K2In3 (I4/mmm)

This crystal was modelled from Cs2In3 (I4/mmm; itself a constructed crystal) by replacing Cs by K.

Structure relaxed by PBEsol in the program VASP. Also run on that structure: the hybrid HSE06 (our DFT code) and the hybrid r2SCANh+SOC (our DFT code). Relaxed separately: LDA+SOC (our DFT code).

Computing times, on virtual CPUs of a shared AMD EPYC server
Method | k-points | One run
PBEsol (VASP) | 4×4×4 | not given
LDA+SOC (our DFT code) | 4×4×4 | 38 s on 2 CPUs
HLE17 (VASP) | 4×4×4 | not given
r2SCAN (GPAW) | 4×4×4 | not given
HSE06 (our DFT code) | 2×2×2 | 34 s on 1 CPU
r2SCANh+SOC (our DFT code) | 2×2×2 | 1.9 min on 4 CPUs
One run is the wall time to compute the 10-atom cell from scratch, at fixed geometry with those k-points, plus any analysis of its bands, orbitals and charges, which differs between methods.

A machine-learned potential finds that this structure, once disturbed, distorts and gains at least 18 meV per atom. r2SCANh is a global hybrid on r2SCAN.

data_K2In3
_symmetry_space_group_name_H-M 'I4/mmm'
_symmetry_Int_Tables_number 139
_cell_length_a 6.783
_cell_length_b 6.783
_cell_length_c 15.148
_cell_angle_alpha 90
_cell_angle_beta 90
_cell_angle_gamma 90
loop_
_atom_site_label
_atom_site_fract_x
_atom_site_fract_y
_atom_site_fract_z
In1 0 0 0.1544
In2 0 0.297 0
K1 0 0.5 0.25
K2 0 0 0.3905

Method | Band gap (eV) | Formation energy (eV/atom) | Volume per atom (Å³)
PBEsol | 0.16 | −0.134 | 34.85
HSE06 | 0.53 | n/a | n/a
r2SCANh+SOC | 0.72 | n/a | n/a
LDA+SOC | 0.17 | −0.179 | 32.71

The machine-learned potential PET-OMat-S disagrees on the volume per atom, giving 38.24 Å³.

At 0 K, PBEsol in our DFT code finds a vibration that is very soft or unstable.